Relaxed surfaces of BaLa5Te8 (I-4)

Miller indices refer to the conventional cell with roughly a = 9.7 Å, c = 9.6 Å. A slab's termination, or an adsorbate's site, needn't be the most stable one. Unless it was free, the lattice is the bulk crystal's, which may come from another functional.

A (112) slab (3 Ba, 15 La and 24 Te atoms), relaxed in PBEsol with the first 17 atoms held:
42
Lattice="8.3332 0 0 0 13.6237 0 0 0 27.4497" pbc="T T F"
Te 2.956 11.884 11.702
Te 0.301 0.667 11.847
Te 4.371 2.826 11.824
Te 6.06 8.543 12.359
Te 2.009 8.552 12.37
La 4.138 5.966 12.937
La 8.276 11.052 12.877
Te 1.647 3.985 13.743
Te 5.804 12.956 13.842
La 2.774 0.846 13.898
La 6.894 2.571 13.851
Ba 8.295 6.812 14.372
La 4.128 10.218 14.372
Te 1.583 11.892 15.514
Te 5.721 5.072 15.626
Te 7.136 9.638 15.748
Te 3.066 7.479 15.771
Te 6.079 7.092 8.04
Te 1.945 10.001 8.036
Te 3.239 1.704 8.417
Te 7.631 1.987 8.439
La 5.408 4.147 9.024
La 1.278 12.911 9.091
Te 2.861 6.059 9.845
La 0.084 7.952 9.835
La 4.238 9.059 9.822
Te 7.115 10.9 9.797
Ba 5.538 0.085 10.349
La 1.398 3.337 10.496
Te 7.149 5.101 11.524
Te 4.726 1.657 16.583
Te 0.488 1.783 16.569
La 2.721 4.385 16.782
La 6.9 12.651 16.839
La 1.323 9.419 17.636
La 5.589 7.59 17.706
Te 4.333 10.63 17.874
Te 0.224 6.296 18.044
La 6.727 3.702 18.11
Ba 2.563 13.426 18.43
Te 4.326 5.216 19.385
Te 8.325 11.583 19.422

A (211) slab (3 Ba, 15 La and 24 Te atoms), relaxed in PBEsol with the first 18 atoms held:
42
Lattice="8.3332 0 0 -0.0383 13.6002 0 0 0 27.5892" pbc="T T F"
Te 5.842 9.443 11.684
Te 1.644 2.638 11.789
Te 7.254 4.88 11.831
Te 2.994 7.054 11.828
Te 0.53 12.757 12.538
Te 4.812 12.77 12.54
La 6.97 1.737 12.98
La 2.812 10.249 12.966
Te 0.34 8.385 13.839
Te 4.425 3.564 13.857
La 1.411 5.174 13.949
Ba 5.568 6.839 13.962
La 2.785 0.862 14.451
La 6.932 11.073 14.483
Te 0.312 2.651 15.615
Te 4.409 9.446 15.719
Te 5.798 0.261 15.759
Te 1.686 11.688 15.761
Te 4.894 11.222 7.981
Te 2.123 5.839 8.542
Te 6.193 6.147 8.58
La 8.254 3.793 9.192
La 4.046 8.442 9.164
Te 5.999 1.598 9.779
Te 1.422 10.326 9.814
Ba 2.924 13.387 9.839
La 6.895 11.965 10.144
La 4.297 4.338 10.584
La 0.079 7.585 10.557
Te 7.555 5.961 16.364
Te 3.416 5.905 16.792
La 5.564 3.298 16.859
La 1.402 8.58 17.105
La 4.192 11.912 17.729
Te 7.165 10.561 17.83
Te 3.085 1.53 17.931
Ba 0.065 0.123 18.043
La 5.695 7.83 18.327
La 1.03 4.36 18.358
Te 7.009 2.772 19.542
Te 3.313 9.546 19.5
Te 0.147 7.098 19.674

A (121) slab (3 Ba, 15 La and 24 Te atoms), relaxed in PBEsol with the first 18 atoms held:
42
Lattice="8.3332 0 0 0.0383 13.6002 0 0 0 27.5447" pbc="T T F"
Te 2.425 0.909 11.674
Te 5.256 3.304 11.831
Te 6.648 7.695 11.784
Te 1.144 5.283 11.914
Te 3.521 11.027 12.45
Te 7.803 11.022 12.462
Ba 5.53 0.031 12.953
La 1.401 8.497 12.954
Te 3.924 6.615 13.748
Te 8.104 1.988 13.831
La 6.932 5.133 13.936
La 2.784 3.422 13.962
La 5.521 9.402 14.424
La 1.392 12.813 14.404
Te 7.994 7.716 15.605
Te 3.844 0.903 15.714
Te 2.491 10.112 15.761
Te 6.712 12.091 15.845
Te 7.833 9.99 8.015
Te 3.695 12.438 8.086
Te 6.215 4.288 8.508
Te 2.182 3.975 8.588
Ba 0.087 6.799 8.835
La 4.29 1.737 9.131
Te 6.974 13.572 9.773
Te 2.767 8.638 9.884
La 5.546 10.554 9.904
La 1.361 11.669 9.913
La 8.241 2.713 10.52
La 4.086 5.857 10.475
Te 5.02 4.255 16.655
Te 0.711 4.165 16.754
La 6.928 1.575 16.873
Ba 2.802 6.925 16.998
La 4.135 12.038 17.722
La 8.355 10.195 17.773
Te 5.365 9.013 18.021
Te 1.152 13.296 18.021
La 2.912 2.313 18.22
La 7.045 6.33 18.161
Te 5.299 0.782 19.47
Te 0.906 7.857 19.638

A (100) slab (3 Ba, 15 La and 24 Te atoms), relaxed in PBEsol with the first 17 atoms held:
42
Lattice="9.6002 0 0 0 9.6334 0 0 0 30.1416" pbc="T T F"
La 1.233 2.401 12.24
Te 0.457 8.865 12.608
Te 1.868 5.569 12.717
La 8.368 6.037 13.436
La 3.567 8.413 13.421
Te 6.668 8.881 14.141
Te 5.257 5.585 14.249
La 6.033 2.416 14.617
Te 2.932 1.696 15.085
Te 9.143 3.229 15.069
Ba 0 0 15.837
La 2.4 4.817 15.837
Te 9.143 6.405 16.605
Te 2.932 7.937 16.589
La 6.033 7.217 17.057
Te 5.257 4.048 17.425
Te 6.668 0.752 17.533
Te 6.054 2.137 8.242
La 3.272 1.214 9.002
La 8.643 3.508 9.012
Te 0.201 0.548 9.159
Te 2.068 4.182 9.161
Te 7.808 6.464 10.12
La 1.24 7.226 10.055
Te 4.27 8.056 10.118
La 7.039 0.016 10.808
Ba 4.938 4.787 10.778
Te 4.327 1.628 11.888
Te 7.719 3.044 11.891
La 3.602 1.233 18.302
La 8.407 3.644 18.296
Te 0.442 0.771 18.908
Te 1.904 4.171 19.185
La 1.178 7.34 19.391
Te 7.726 6.503 19.835
Te 4.336 7.999 19.861
La 7.11 9.586 20.61
Ba 5.015 4.807 20.773
Te 7.876 2.982 21.412
Te 4.276 1.605 21.451
La 1.175 1.915 21.643
Te 0.235 8.694 22.208

A (211) slab (6 Ba, 30 La and 48 Te atoms), relaxed in PBEsol with the first 36 atoms held:
84
Lattice="13.6003 0 0 0.047 16.6664 0 0 0 27.5942" pbc="T T F"
Te 9.45 2.465 11.687
Te 9.474 10.798 11.687
Te 4.883 1.066 11.833
Te 7.069 5.319 11.831
Te 2.657 6.681 11.791
Te 4.906 9.399 11.833
Te 7.092 13.652 11.831
Te 2.68 15.014 11.791
Te 12.78 3.485 12.543
Te 12.779 7.767 12.541
Te 12.804 11.818 12.543
Te 12.802 16.1 12.541
La 1.741 1.358 12.982
La 10.265 5.492 12.969
La 1.765 9.692 12.982
La 10.288 13.826 12.969
Te 8.408 7.97 13.841
Te 8.431 16.303 13.841
Te 3.575 3.898 13.859
Te 3.599 12.232 13.859
Ba 6.847 2.746 13.965
La 5.193 6.907 13.951
Ba 6.871 11.079 13.965
La 5.217 15.24 13.951
La 11.077 1.37 14.486
La 0.877 5.546 14.453
La 11.1 9.703 14.486
La 0.901 13.879 14.453
Te 2.673 8.014 15.617
Te 2.697 16.347 15.617
Te 9.457 3.897 15.722
Te 9.48 12.23 15.722
Te 0.268 2.535 15.761
Te 11.706 6.615 15.764
Te 0.292 10.868 15.761
Te 11.73 14.948 15.764
Te 11.114 3.323 7.937
Te 0.67 16.354 7.949
Te 0.541 8.086 8.015
Te 6.109 2.138 8.598
Te 5.769 6.298 8.585
Te 6.072 10.442 8.558
Te 5.803 14.621 8.573
La 3.487 0.09 9.11
La 8.429 4.241 9.144
La 3.463 8.407 9.136
La 8.188 12.623 9.234
Ba 13.323 5.384 9.673
Te 10.312 15.003 9.787
La 12.242 1.293 9.9
Te 10.254 6.872 9.876
Te 1.686 10.987 9.94
Ba 13.594 13.9 9.941
Te 1.696 2.609 9.975
La 12.339 9.567 10.137
La 7.556 8.27 10.539
La 4.384 4.092 10.605
La 4.377 12.399 10.634
La 7.621 16.594 10.553
Te 6.055 5.102 16.367
Te 5.949 13.313 16.718
Te 6.103 0.745 16.853
La 8.716 6.98 16.87
Te 6.14 9.061 16.882
La 3.387 10.983 16.898
La 8.691 15.255 16.889
La 3.443 2.794 17.138
La 11.885 4.082 17.734
La 11.94 12.411 17.716
Te 1.393 5.217 17.902
Te 10.348 1.219 17.955
Ba 0.091 8.294 18.048
Te 10.504 9.507 17.984
Te 1.488 13.501 17.963
Ba 13.58 16.595 18.049
La 7.982 11.354 18.238
La 4.018 15.391 18.209
La 7.67 3.226 18.333
La 4.15 6.82 18.316
Te 9.649 5.4 19.459
Te 2.89 9.407 19.535
Te 9.649 13.677 19.479
Te 2.622 1.029 19.616
Te 4.988 4.103 19.701

A (121) slab (6 Ba, 30 La and 48 Te atoms), relaxed in PBEsol with the first 36 atoms held:
84
Lattice="13.6003 0 0 -0.047 16.6664 0 0 0 27.5917" pbc="T T F"
Te 0.892 5.91 11.674
Te 0.868 14.244 11.674
Te 7.691 1.707 11.784
Te 3.295 3.086 11.831
Te 7.667 10.04 11.784
Te 3.272 11.419 11.831
Te 5.263 7.205 11.914
Te 5.24 15.538 11.914
Te 11.014 4.843 12.45
Te 10.99 13.176 12.45
Te 11.021 0.561 12.462
Te 10.997 8.894 12.462
Ba 0.023 2.803 12.953
La 8.478 6.956 12.954
Ba 0 11.137 12.953
La 8.454 15.289 12.954
Te 6.602 4.428 13.748
Te 6.579 12.761 13.748
Te 1.988 0.235 13.831
Te 1.964 8.568 13.831
La 5.129 1.416 13.936
La 5.106 9.749 13.936
La 3.406 5.559 13.962
La 3.382 13.892 13.962
La 9.394 2.838 14.424
La 12.793 6.977 14.404
La 9.371 11.172 14.424
La 12.77 15.311 14.404
Te 7.715 0.361 15.605
Te 7.692 8.695 15.605
Te 0.891 4.491 15.714
Te 0.867 12.825 15.714
Te 12.087 1.655 15.845
Te 10.095 5.87 15.761
Te 12.063 9.989 15.845
Te 10.072 14.204 15.761
Te 9.958 0.532 8.008
Te 12.437 4.709 8.07
Te 12.314 12.925 8.137
Te 4.303 2.139 8.517
Te 4.222 10.479 8.485
Te 3.957 6.162 8.602
Te 3.897 14.482 8.586
Ba 6.571 8.245 8.944
Ba 6.734 16.579 8.86
La 1.742 4.023 9.128
La 1.67 12.365 9.162
Te 13.432 9.667 9.701
Te 13.556 1.399 9.752
Te 8.695 5.745 9.783
La 10.56 2.811 9.895
Te 8.597 13.888 9.861
La 11.59 15.339 9.921
La 11.851 6.872 10.142
La 10.522 11.219 10.126
La 2.702 0.092 10.528
La 5.887 4.26 10.498
La 2.643 8.458 10.547
La 5.811 12.603 10.478
Te 4.253 15.852 16.289
Te 4.26 3.33 16.655
Te 4.134 7.638 16.749
Te 4.227 11.68 16.703
La 1.545 9.786 16.892
Ba 6.914 5.517 17.016
Ba 6.944 13.817 16.978
La 1.668 1.32 17.067
La 11.969 4.208 17.723
La 12.019 12.542 17.743
La 10.143 0.023 17.779
La 10.166 8.336 17.777
Te 13.17 15.525 17.925
Te 8.918 2.941 17.983
Te 13.265 7.223 18.005
Te 9.001 11.306 18.053
La 2.278 5.439 18.225
La 6.3 9.632 18.162
La 5.977 1.019 18.279
La 2.381 14.055 18.272
Te 0.859 11.527 19.439
Te 0.679 3.156 19.51
Te 3.261 0.137 19.626
Te 7.833 7.436 19.632
Te 7.845 15.682 19.619

A (231) slab (4 Ba, 20 La and 32 Te atoms), relaxed in PBEsol with the first 27 atoms held:
56
Lattice="8.3332 0 0 2.8416 20.7678 0 0 0 27.6062" pbc="T T F"
Te 8.142 7.697 11.732
La 1.392 4.863 11.769
Te 10.835 20.399 11.984
La 2.822 9.079 12.132
La 9.773 14.254 12.103
Te 3.56 16.834 12.087
Te 7.841 16.826 12.098
La 6.97 10.765 12.43
Te 3.962 12.255 12.526
Te 2.491 1.953 12.591
Te 6.712 3.881 13.048
Ba 5.607 19.295 13.074
Te 3.883 6.274 13.376
La 5.56 14.864 13.717
Te 5.339 0.283 14.306
La 9.763 18.217 14.343
Te 8.032 12.985 14.558
La 8.352 1.666 14.706
La 6.97 6.84 14.677
Te 5.038 9.413 14.672
Te 9.089 9.42 14.661
La 4.167 3.351 15.004
Te 1.159 4.841 15.1
Te 2.53 15.308 15.165
Ba 2.803 11.882 15.648
Te 6.75 17.236 15.622
Te 3.921 19.629 15.95
Te 3.773 19.02 8.106
Te 2.641 15.11 9.055
Te 3.452 3.593 9.524
La 3.968 12.319 9.49
Te 7.784 3.268 9.569
La 1.554 0.958 9.676
La 5.494 16.797 9.682
Te 7.064 19.753 9.833
Te 5.09 9.392 9.975
La 9.865 18.079 9.97
Ba 5.674 5.928 10.287
Te 9.476 11.327 10.488
Te 6.583 13.79 10.61
La 5.466 1.6 11.179
La 2.736 7.408 16.114
La 7.235 10.809 16.824
Te 5.091 5.609 17.073
Te 5.429 13.703 17.093
La 8.372 14.958 17.141
La 6.986 20.107 17.216
Te 2.169 2.007 17.4
Te 6.301 1.799 17.476
La 4.192 16.778 17.451
Te 8.283 7.831 17.727
Te 9.543 18.02 17.944
Ba 8.118 4.52 18.148
Te 9.325 12.343 18.469
La 3.004 20.608 18.64
Te 5.35 18.777 19.591

A (123) slab (4 Ba, 20 La and 32 Te atoms), relaxed in PBEsol with the first 27 atoms held:
56
Lattice="8.3332 0 0 2.765 20.8089 0 0 0 27.5597" pbc="T T F"
Te 4.412 13.445 11.705
Ba 2.727 16.339 11.789
Te 1.583 0.734 11.953
Te 4.774 4.291 12.064
Te 8.825 4.281 12.055
La 2.708 6.842 12.091
La 9.659 12.076 12.078
La 5.538 10.39 12.449
Te 9.901 19.374 12.607
Te 8.569 8.894 12.68
Te 5.831 17.258 13.038
La 6.903 1.858 13.108
Te 8.486 14.867 13.349
La 6.893 6.304 13.716
Te 4.412 0.065 14.274
Ba 2.727 2.96 14.358
Te 4.348 8.164 14.522
Te 3.257 11.71 14.624
Te 7.539 11.72 14.633
La 4.09 19.506 14.647
La 5.473 14.272 14.659
La 8.303 17.82 15.018
Te 1.568 5.995 15.176
Te 3 16.323 15.249
Te 5.831 3.879 15.607
La 1.335 9.288 15.677
Te 8.486 1.487 15.918
Te 0.406 2.047 8.127
Te 1.587 5.944 9.058
Ba 8.461 8.972 9.28
Te 8.787 17.573 9.509
Te 4.794 17.876 9.479
La 7.014 4.378 9.639
La 10.901 20.128 9.655
Te 5.543 1.414 10.001
La 2.642 3.048 9.975
Te 7.406 12.195 9.99
Te 3.073 9.833 10.587
La 6.764 15.397 10.573
Te 5.846 7.37 10.73
La 6.947 19.629 11.203
La 9.662 13.801 16.104
La 4.113 6.2 17.072
Te 7.088 7.444 17.06
Ba 5.262 10.476 17.094
Te 7.291 15.585 17.085
La 5.545 0.998 17.207
Te 10.366 19.092 17.439
Te 6.174 19.35 17.442
La 8.352 4.387 17.491
Te 4.023 13.662 17.822
La 4.446 16.773 17.867
Te 2.988 3.157 18.031
Te 2.757 8.657 18.373
La 1.197 0.551 18.584
Te 7.16 2.361 19.57

A (431) slab (6 Ba, 30 La and 48 Te atoms), relaxed in PBEsol with the first 36 atoms held:
84
Lattice="8.3332 0 0 2.6883 28.2985 0 0 0 27.7588" pbc="T T F"
Te 2.956 11.695 11.678
Ba 2.727 18.513 11.78
La 8.303 22.065 11.77
Te 5.831 20.032 12.091
Te 6.022 24.593 12.056
Te 10.304 24.606 12.061
Te 5.804 14.03 12.204
Te 7.098 28.146 12.303
La 2.746 5.018 12.477
Te 4.386 7.78 12.658
Te 1.686 1.989 12.966
La 1.373 9.3 13.193
La 4.09 26.95 13.196
La 4.09 22.435 13.456
Te 5.759 4.078 13.567
Ba 5.53 10.896 13.669
La 2.774 14.449 13.659
Te 8.825 16.976 13.945
Te 8.635 12.415 13.98
Te 4.774 16.989 13.95
Te 8.607 6.413 14.093
Te 9.901 20.529 14.192
La 8.238 25.7 14.366
Te 7.19 0.163 14.547
Te 7.177 22.671 14.855
La 4.176 1.683 15.082
La 6.893 19.333 15.085
La 6.894 14.818 15.345
La 5.577 6.832 15.548
Te 2.918 24.76 15.456
Ba 8.333 3.279 15.558
Te 3.295 9.36 15.834
Te 7.577 9.372 15.839
Te 3.105 4.799 15.869
Te 5.765 27.095 15.982
Te 4.371 12.912 16.081
Te 5.671 27.157 8.016
Ba 3.011 5.419 8.108
Te 5.857 7.207 8.183
Te 2.058 11.552 8.199
La 8.133 9.416 8.326
Te 6.137 11.857 8.375
Te 6.893 22.991 8.813
La 5.623 20.184 9.013
Te 4.728 17.073 9.113
La 3.978 13.866 9.539
La 4.211 24.758 9.608
La 4.243 9.531 9.725
Ba 8.192 26.024 9.744
Te 8.468 19.311 9.785
La 2.629 1.247 10.008
Te 0.618 3.85 10
Te 4.809 3.633 10.101
Te 1.636 7.536 10.218
Te 3.092 21.722 10.277
Te 2.758 27.664 10.256
La 8.365 12.567 10.674
Te 9.757 15.373 10.725
La 6.935 6.174 11.15
Te 7.178 9.561 11.224
La 6.915 16.987 11.37
La 7.012 1.781 11.675
La 2.673 18.113 16.222
Te 4.305 20.911 16.534
La 9.709 22.292 16.794
Te 1.65 15.122 16.884
La 1.373 7.172 17.037
La 1.358 11.869 16.95
Te 5.593 17.062 17.439
La 2.807 27.468 17.402
Ba 5.521 23.917 17.585
Te 8.657 19.571 17.781
Te 6.231 1.566 17.894
Te 2.196 1.824 17.923
Te 8.614 25.321 17.874
Te 7.334 5.438 17.955
La 5.237 10.402 18.03
Te 7.1 13.029 18.395
La 4.526 4.169 18.485
Te 4.138 7.309 18.734
La 4.313 14.521 18.663
La 6.749 27.767 18.817
Te 3.006 11.838 19.663
Te 4.318 26.145 19.796

A (112) slab (3 Ba, 15 La and 24 Te atoms), relaxed in PBEsol with the first 17 atoms held:
42
Lattice="8.3332 0 0 0 13.6237 0 0 0 27.595" pbc="T T F"
Te 2.956 11.884 11.702
Te 0.301 0.667 11.847
Te 4.371 2.826 11.824
Te 6.06 8.543 12.359
Te 2.009 8.552 12.37
La 4.138 5.966 12.937
La 8.276 11.052 12.877
Te 1.647 3.985 13.743
Te 5.804 12.956 13.842
La 2.774 0.846 13.898
La 6.894 2.571 13.851
Ba 8.295 6.812 14.372
La 4.128 10.218 14.372
Te 1.583 11.892 15.514
Te 5.721 5.072 15.626
Te 7.136 9.638 15.748
Te 3.066 7.479 15.771
Te 1.91 9.943 8.014
Te 3.223 1.613 8.405
Te 7.657 1.931 8.412
La 5.31 3.867 9.055
La 1.223 12.86 9.117
Te 3.063 6.127 9.717
Te 7.015 10.828 9.688
La 0.179 8.028 9.985
La 4.113 9.308 10.048
Ba 5.561 0.037 10.384
La 1.425 3.371 10.473
Te 7.165 5.193 11.289
Te 4.615 1.781 16.264
Te 0.503 1.809 16.522
La 2.658 4.429 16.766
La 6.878 12.728 17.091
La 1.335 9.405 17.642
La 5.582 7.581 17.722
Te 4.332 10.584 17.813
Te 0.149 6.24 18.015
La 6.55 3.401 18.225
Ba 2.777 13.528 18.539
Te 4.25 5.26 19.337
Te 0.216 11.516 19.465
Te 5.905 0.76 19.617

A (001) slab (3 Ba, 15 La and 24 Te atoms), relaxed in PBEsol with the first 17 atoms held:
42
Lattice="9.6334 0 0 0 9.6334 0 0 0 30.2003" pbc="T T F"
Te 4.048 1.588 12.7
Te 5.585 8.046 12.7
Ba 4.817 4.817 13.157
Te 8.046 4.048 13.615
Te 1.588 5.585 13.615
La 1.22 2.416 14.39
La 8.413 7.217 14.39
Te 7.937 0.752 15.025
Te 1.696 8.881 15.025
La 4.817 0 15.557
Te 4.064 3.12 16.09
Te 5.569 6.513 16.09
La 7.233 3.597 16.725
La 2.401 6.037 16.725
Te 0.768 3.229 17.5
Te 8.865 6.405 17.5
Ba 0 0 17.957
Te 8.473 6.222 8.004
Ba 9.576 9.294 8.293
Te 6.497 0.639 8.896
Te 3.201 9.045 8.875
La 5.899 7.184 9.604
La 3.879 2.397 9.738
Te 3.049 5.531 10.125
Te 6.516 4.016 10.273
La 9.535 4.96 10.744
Te 0.781 1.847 11.055
Te 8.889 8.015 11.361
La 7.294 1.266 11.877
La 2.418 8.398 11.865
Te 6.416 0.733 18.287
Te 3.218 8.901 18.286
La 3.763 2.36 19.37
La 5.878 7.272 19.364
Te 6.544 4.046 19.996
Te 3.096 5.586 19.997
La 0.002 4.819 20.111
La 7.534 1.163 21.114
Te 1.01 1.862 21.074
Te 8.623 7.769 21.079
La 2.1 8.469 21.112
Te 4.816 0.003 21.797

A (341) slab (6 Ba, 30 La and 48 Te atoms), relaxed in PBEsol with the first 35 atoms held:
84
Lattice="8.3332 0 0 -2.6883 28.2985 0 0 0 29.4661" pbc="T T F"
Te 6.686 13.135 12.222
La 1.392 4.259 12.383
Te -0.191 7.084 12.604
Te 2.491 1.287 12.937
La 2.822 8.425 13.128
Ba 0.077 26.13 13.106
La 0.03 21.658 13.343
Te 6.712 3.165 13.567
La 6.97 10.076 13.578
La 1.44 13.581 13.569
Te 3.962 11.551 13.809
Te -0.492 16.143 13.799
Te 3.56 16.151 13.788
Te 2.502 19.711 14.01
Te 3.883 5.519 14.111
La 4.233 24.941 14.272
Te 2.65 27.766 14.493
Te 5.333 21.968 14.826
La 0.019 0.808 15.017
Ba 5.607 18.513 14.995
La 5.56 14.041 15.233
La 4.167 2.46 15.467
La 6.97 5.964 15.458
Te 1.22 23.847 15.456
Te 1.159 3.935 15.698
Te 0.756 8.534 15.677
Te 5.038 8.526 15.688
Te -0.301 12.094 15.899
Te -1.609 26.2 16
La 1.43 17.324 16.161
Te -0.153 20.149 16.382
Te 2.53 14.352 16.715
Ba 2.803 10.896 16.884
La 2.86 21.49 16.906
La 2.756 6.425 17.122
Te -1.798 26.31 8.145
Te 5.433 22.364 8.728
La -1.54 19.561 8.992
Te -0.433 16.59 9.102
Ba 0.105 13.289 9.424
La -0.098 23.971 9.549
Te 3.967 18.45 9.76
La 1.55 0.564 9.933
Te 1.52 26.883 9.919
Te 7.78 2.872 10.039
Te 3.442 3.196 10.014
La 4.311 25.2 9.956
Te 1.08 20.87 10.152
Te 2.815 14.648 10.586
La 4.116 11.802 10.825
Ba 5.672 5.423 11.026
Te 5.122 8.865 10.992
La 5.632 16.169 11.322
La 5.457 1.067 11.49
Te 1.175 10.809 11.53
La 1.483 17.656 11.563
La 4.155 21.214 11.577
Te 2.24 23.75 11.929
Te -1.561 19.205 12.045
Te -2.009 23.757 12
Te 5.299 27.373 12.109
Te 6.766 16.237 17.301
La 1.407 26.601 17.303
La -1.31 23.057 17.563
Te 6.274 0.751 17.741
Te 2.157 0.944 17.717
Te 3.913 18.53 17.729
Te 3.97 24.604 17.721
Te 5.101 4.524 17.756
La 7.237 9.738 17.947
Te 5.435 12.583 18.48
Te -0.053 6.691 18.637
La 0.045 13.821 18.636
Ba -0.205 3.355 18.715
La -2.565 26.999 18.751
La 4.223 15.602 19.092
La -1.304 18.922 19.16
Te 5.072 21.471 19.5
Te 0.848 21.375 19.6
Te -0.2 25.237 19.634
Te 0.993 11.102 19.746
Te 1.249 16.786 19.693
La 3.005 19.373 20.547
Te 5.326 17.424 21.383
